Relaxed crystal structures

FeCo7 (Fm-3m), relaxed in r2SCAN:
{"group": "Fm-3m", "cell": {"a": 7.051}, "sites": [["Fe", "4a", 0, 0, 0], ["Co", "4b", 0.5, 0.5, 0.5], ["Co", "24d", 0, 0.25, 0.25]]}

Mn7Fe (Im-3m), relaxed in r2SCAN:
{"group": "Im-3m", "cell": {"a": 6.029}, "sites": [["Mn", "6b", 0, 0.5, 0.5], ["Mn", "8c", 0.25, 0.25, 0.25], ["Fe", "2a", 0, 0, 0]]}
